Relaxed structures: I41/a BaMoO4(001) on P-4m2 AlInP2(112) [zincblende (110)]

3 cells of BaMoO4(001) on 2 of AlInP2(112), with [100] along [1-10]; the film is strained by +1.2% and −4.3% in the plane and +1.7% along its normal. The learned potential PET-MAD placed the film on the substrate, for up to three pairs of terminations. DFT then relaxed up to 6 Å on each side of the interface, with the rest of the substrate held and the rest of the film rigid, and the same atoms of each slab alone.

The interface (18 Al, 18 Ba, 18 In, 18 Mo, 72 O and 36 P atoms), relaxed in r2SCAN+rVV10:
180
Lattice="5.6563 0 0 0 16.0433 0 0 0 50.4" pbc="T T F"
P 4.181 5.844 6.903
P 4.181 13.866 6.903
P 3.98 2.04 7.066
P 3.98 10.062 7.066
Al 5.234 3.911 7.629
In 5.264 7.989 7.582
Al 5.234 11.933 7.629
In 5.264 16.011 7.582
Al 2.815 1.945 9.126
P 1.394 3.85 9.105
In 2.826 5.938 9.079
Al 2.815 9.967 9.126
P 1.394 11.872 9.105
In 2.826 13.959 9.079
P 1.422 0.022 9.297
P 1.422 8.043 9.297
P 4.225 1.855 11.08
P 4.225 9.877 11.08
In 5.631 3.963 11.222
P 4.2 6.053 11.249
Al 5.641 7.956 11.213
In 5.631 11.985 11.222
P 4.2 14.075 11.249
Al 5.641 15.978 11.213
P 1.414 7.875 13.104
P 1.414 15.897 13.104
In 2.828 1.949 13.194
Al 2.828 5.96 13.194
In 2.828 9.971 13.194
Al 2.828 13.982 13.194
P 1.414 4.045 13.284
P 1.414 12.067 13.284
P 4.242 5.881 15.109
P 4.242 13.903 15.109
Al 0 3.966 15.199
In 0 7.977 15.199
Al 0 11.988 15.199
In 0 15.998 15.199
P 4.242 2.051 15.289
P 4.242 10.073 15.289
P 1.414 3.887 17.115
P 1.414 11.908 17.115
Al 2.828 1.972 17.205
In 2.828 5.983 17.205
Al 2.828 9.993 17.205
In 2.828 14.004 17.205
P 1.414 0.057 17.295
P 1.414 8.079 17.295
P 4.226 1.903 19.128
In 0.005 3.99 19.222
Al 0.004 8 19.225
P 4.208 9.9 19.155
In 5.647 11.979 19.2
Al 5.633 16.029 19.153
P 4.23 6.082 19.333
P 4.257 14.095 19.284
P 1.477 15.934 21.003
P 1.431 7.925 21.16
Al 2.843 14.004 21.199
In 2.841 2.013 21.262
Al 2.823 5.981 21.286
In 2.831 10.057 21.311
P 1.399 12.142 21.296
P 1.395 4.08 21.35
In 5.357 15.941 22.701
In 5.371 7.991 23.005
Al 5.513 12.199 23.087
Al 5.504 3.985 23.16
P 4.031 5.859 23.308
P 3.953 13.982 23.274
P 4.234 2.001 23.381
P 4.252 10.21 23.395
O 0.719 12.528 24.701
O 0.713 3.92 24.777
O 0.658 7.974 25.057
O 0.752 15.333 25.79
Mo 1.245 13.658 26.025
O 3.264 3.132 26.065
Ba 4.048 0.474 26.248
Mo 1.573 3.455 26.297
O 3.264 8.355 26.295
O 2.968 13.692 26.329
Ba 4.536 6.029 26.45
Ba 4.205 11.216 26.41
Mo 1.536 8.607 26.456
O 1.352 10.352 26.781
O 0.807 2.073 27.112
O 1.533 4.933 27.265
O 0.461 13.032 27.478
O 0.808 7.718 27.8
O 3.443 1.864 28.733
O 4.704 4.47 28.661
O 4.661 9.89 28.677
O 4.667 15.242 28.666
O 3.525 7.182 28.792
O 3.435 12.562 28.79
Ba 1.22 0.576 29.629
Ba 1.232 11.253 29.592
Mo 4.093 3.197 29.702
Ba 1.287 5.93 29.707
Mo 4.115 8.559 29.712
Mo 4.106 13.91 29.7
O 5.439 2.592 30.69
O 2.802 3.89 30.691
O 5.439 7.94 30.69
O 2.802 9.238 30.691
O 5.439 13.287 30.69
O 2.802 14.585 30.691
O 2.804 1.219 31.875
O 5.441 5.267 31.874
O 2.804 6.566 31.875
O 5.441 10.615 31.874
O 2.804 11.914 31.875
O 5.441 15.962 31.874
Mo 4.122 0.569 32.868
Ba 1.294 3.242 32.89
Mo 4.122 5.917 32.868
Ba 1.294 8.59 32.89
Mo 4.122 11.265 32.868
Ba 1.294 13.938 32.89
O 4.815 1.832 33.891
O 3.427 4.656 33.893
O 4.815 7.18 33.891
O 3.427 10.004 33.893
O 4.815 12.528 33.891
O 3.427 15.352 33.893
O 1.988 1.835 35.099
O 0.599 4.659 35.092
O 1.988 7.183 35.099
O 0.599 10.007 35.092
O 1.988 12.531 35.099
O 0.599 15.355 35.092
Mo 1.294 0.57 36.119
Ba 4.123 3.243 36.098
Mo 1.294 5.918 36.119
Ba 4.123 8.591 36.098
Mo 1.294 11.266 36.119
Ba 4.123 13.939 36.098
O 5.63 1.216 37.113
O 2.611 5.266 37.112
O 5.63 6.564 37.113
O 2.611 10.614 37.112
O 5.63 11.911 37.113
O 2.611 15.961 37.112
O 2.613 2.593 38.297
O 5.633 3.893 38.297
O 2.613 7.941 38.297
O 5.633 9.24 38.297
O 2.613 13.288 38.297
O 5.633 14.588 38.297
Ba 4.124 0.571 39.313
Mo 1.296 3.247 39.288
Ba 4.124 5.919 39.313
Mo 1.296 8.594 39.288
Ba 4.124 11.267 39.313
Mo 1.296 13.942 39.288
O 0.617 1.96 40.296
O 1.967 4.544 40.286
O 0.617 7.308 40.296
O 1.967 9.892 40.286
O 0.617 12.655 40.296
O 1.967 15.24 40.286
O 3.367 1.955 41.503
O 4.867 4.559 41.532
O 3.367 7.303 41.503
O 4.867 9.907 41.532
O 3.367 12.651 41.503
O 4.867 15.255 41.532
Ba 1.297 0.579 42.522
Mo 4.116 3.247 42.478
Ba 1.297 5.927 42.522
Mo 4.116 8.595 42.478
Ba 1.297 11.274 42.522
Mo 4.116 13.942 42.478
O 5.368 2.525 43.473
O 2.849 3.948 43.47
O 5.368 7.873 43.473
O 2.849 9.296 43.47
O 5.368 13.221 43.473
O 2.849 14.644 43.47

The strained slab of I41/a BaMoO4(001) alone (18 Ba, 18 Mo and 72 O atoms), relaxed in r2SCAN+rVV10:
108
Lattice="5.6563 0 0 0 16.0433 0 0 0 32" pbc="T T F"
O 2.534 2.541 7.02
O 0.018 3.971 7.026
O 2.534 7.888 7.02
O 0.018 9.319 7.026
O 2.534 13.236 7.02
O 0.018 14.667 7.026
Ba 4.116 0.593 7.974
Mo 1.282 3.263 8.016
Ba 4.116 5.941 7.974
Mo 1.282 8.611 8.016
Ba 4.116 11.288 7.974
Mo 1.282 13.958 8.016
O 0.533 1.97 8.99
O 2.037 4.569 8.969
O 0.533 7.318 8.99
O 2.037 9.917 8.969
O 0.533 12.665 8.99
O 2.037 15.265 8.969
O 3.439 1.975 10.2
O 4.792 4.56 10.209
O 3.439 7.322 10.2
O 4.792 9.908 10.209
O 3.439 12.67 10.2
O 4.792 15.256 10.209
Ba 1.291 0.588 11.182
Mo 4.119 3.262 11.207
Ba 1.291 5.936 11.182
Mo 4.119 8.61 11.207
Ba 1.291 11.283 11.182
Mo 4.119 13.958 11.207
O 5.436 2.609 12.196
O 2.799 3.907 12.197
O 5.436 7.957 12.196
O 2.799 9.255 12.197
O 5.436 13.305 12.196
O 2.799 14.603 12.197
O 2.801 1.236 13.381
O 5.437 5.284 13.381
O 2.801 6.584 13.381
O 5.437 10.632 13.381
O 2.801 11.931 13.381
O 5.437 15.98 13.381
Mo 4.119 0.586 14.374
Ba 1.29 3.26 14.397
Mo 4.119 5.934 14.374
Ba 1.29 8.607 14.397
Mo 4.119 11.282 14.374
Ba 1.29 13.955 14.397
O 4.811 1.849 15.398
O 3.424 4.673 15.399
O 4.811 7.197 15.398
O 3.424 10.021 15.399
O 4.811 12.545 15.398
O 3.424 15.369 15.399
O 1.984 1.852 16.605
O 0.595 4.676 16.598
O 1.984 7.2 16.605
O 0.595 10.024 16.598
O 1.984 12.548 16.605
O 0.595 15.372 16.598
Mo 1.29 0.587 17.626
Ba 4.119 3.26 17.605
Mo 1.29 5.935 17.626
Ba 4.119 8.608 17.605
Mo 1.29 11.283 17.626
Ba 4.119 13.956 17.605
O 5.627 1.233 18.619
O 2.607 5.283 18.619
O 5.627 6.581 18.619
O 2.607 10.631 18.619
O 5.627 11.929 18.619
O 2.607 15.979 18.619
O 2.609 2.61 19.803
O 5.629 3.91 19.803
O 2.609 7.958 19.803
O 5.629 9.258 19.803
O 2.609 13.306 19.803
O 5.629 14.605 19.803
Ba 4.121 0.589 20.82
Mo 1.292 3.264 20.794
Ba 4.121 5.936 20.82
Mo 1.292 8.612 20.794
Ba 4.121 11.284 20.82
Mo 1.292 13.959 20.794
O 0.613 1.977 21.803
O 1.963 4.562 21.793
O 0.613 7.325 21.803
O 1.963 9.909 21.793
O 0.613 12.673 21.803
O 1.963 15.257 21.793
O 3.363 1.972 23.009
O 4.864 4.577 23.038
O 3.363 7.32 23.009
O 4.864 9.924 23.038
O 3.363 12.668 23.009
O 4.864 15.272 23.038
Ba 1.293 0.596 24.028
Mo 4.112 3.264 23.985
Ba 1.293 5.944 24.028
Mo 4.112 8.612 23.985
Ba 1.293 11.292 24.028
Mo 4.112 13.96 23.985
O 5.364 2.543 24.98
O 2.846 3.965 24.977
O 5.364 7.891 24.98
O 2.846 9.313 24.977
O 5.364 13.238 24.98
O 2.846 14.661 24.977
